Relaxed structures from a DFT study of gaseous GeCl3(acac); name: (acetylacetonato)trichlorogermane

They can include metastable forms and fragments. An ion may have rearranged or come apart. Learned potentials proposed many of the starting structures.

The neutral form of GeCl3(acac) (5 C, 3 Cl, 1 Ge, 7 H and 2 O atoms, singlet), relaxed in ωB97X-D3(BJ):
18
pbc="F F F"
Ge -0.443 -1.127 1.915
Cl -0.694 -3.256 2.302
Cl -2.523 -0.641 1.702
Cl 0.64 -0.681 3.699
C 0.746 -1.706 -1.981
C 0.391 -0.874 -0.787
O 0.421 -1.542 0.336
C 0.094 0.471 -0.886
C -0.072 1.272 0.27
C -0.226 2.761 0.164
O -0.087 0.791 1.441
H 0.746 -1.117 -2.907
H 0.026 -2.535 -2.064
H 1.739 -2.152 -1.822
H 0.091 0.942 -1.867
H -1.267 3.012 0.427
H -0.006 3.134 -0.844
H 0.426 3.247 0.904

The cation of GeCl3(acac) (5 C, 3 Cl, 1 Ge, 7 H and 2 O atoms, charge +1, doublet), relaxed in ωB97X-D3(BJ):
18
pbc="F F F"
Ge -1.265 -1.849 1.478
Cl -0.907 -3.9 1.626
Cl -3.29 -1.456 1.31
Cl -0.109 -0.842 2.901
C 1.151 -1.341 -1.915
C 0.402 -0.823 -0.737
O -0.437 -1.601 -0.202
C 0.66 0.532 -0.295
C -0.375 1.386 0.341
C -0.099 2.854 0.453
O -1.395 0.849 0.745
H 1.323 -0.558 -2.668
H 0.633 -2.206 -2.349
H 2.142 -1.669 -1.547
H 1.626 0.967 -0.574
H -0.946 3.355 0.938
H 0.069 3.286 -0.547
H 0.818 3.017 1.042

The anion of GeCl3(acac) (5 C, 3 Cl, 1 Ge, 7 H and 2 O atoms, charge -1, doublet), relaxed in ωB97X-D3(BJ):
18
pbc="F F F"
Ge -0.378 -0.989 1.841
Cl -0.864 -3.14 2.365
Cl -2.507 -0.474 1.673
Cl 0.657 -0.757 3.764
C 0.761 -1.746 -2.016
C 0.446 -0.897 -0.823
O 0.4 -1.62 0.335
C 0.2 0.472 -0.871
C -0.001 1.271 0.252
C -0.318 2.735 0.202
O 0.111 0.772 1.501
H 0.784 -1.141 -2.936
H 0.011 -2.549 -2.137
H 1.742 -2.24 -1.899
H 0.165 0.947 -1.856
H -1.308 2.93 0.652
H -0.323 3.111 -0.833
H 0.421 3.314 0.785

The neutral form of GeCl2(acac) (5 C, 2 Cl, 1 Ge, 7 H and 2 O atoms, doublet), relaxed in ωB97X-D3(BJ):
17
pbc="F F F"
Ge 0.314 -0.527 -2.404
Cl 0.318 -2.79 -2.431
Cl 0.367 1.712 -2.825
C 2.393 0.177 1.135
C 1.219 -0.012 0.223
O 1.528 -0.395 -0.965
C -0.088 0.209 0.674
C -1.235 -0.013 -0.097
C -2.604 0.177 0.482
O -1.228 -0.396 -1.325
H 2.975 -0.757 1.165
H 3.045 0.956 0.709
H 2.09 0.462 2.15
H -0.222 0.535 1.704
H -2.572 0.46 1.542
H -3.176 -0.756 0.36
H -3.123 0.958 -0.096

The cation of GeCl2(acac) (5 C, 2 Cl, 1 Ge, 7 H and 2 O atoms, charge +1, singlet), relaxed in ωB97X-D3(BJ):
17
pbc="F F F"
Ge 0.294 -0.453 -2.227
Cl 0.391 -2.385 -2.954
Cl 0.479 1.071 -3.611
C 2.389 0.178 1.217
C 1.207 0.03 0.328
O 1.512 -0.234 -0.922
C -0.105 0.163 0.791
C -1.251 0.031 0.003
C -2.623 0.181 0.554
O -1.221 -0.235 -1.283
H 2.976 -0.755 1.185
H 3.034 0.978 0.821
H 2.101 0.404 2.25
H -0.244 0.383 1.848
H -2.614 0.403 1.627
H -3.186 -0.747 0.365
H -3.139 0.987 0.007

The anion of GeCl2(acac) (5 C, 2 Cl, 1 Ge, 7 H and 2 O atoms, charge -1, singlet), relaxed in ωB97X-D3(BJ):
17
pbc="F F F"
Ge -1.049 2.594 -1.372
Cl -0.02 4.538 -1.94
Cl -1.651 3.205 0.75
C -1.534 -2.065 1.158
C -0.242 -1.525 0.549
O 0.748 -2.26 0.485
C -0.311 -0.151 0.09
C 0.738 0.56 -0.452
C 2.128 -0.007 -0.603
O 0.626 1.793 -0.883
H -2.355 -2.005 0.426
H -1.389 -3.11 1.469
H -1.827 -1.454 2.028
H -1.264 0.366 0.225
H 2.798 0.788 -0.958
H 2.12 -0.842 -1.319
H 2.486 -0.427 0.347
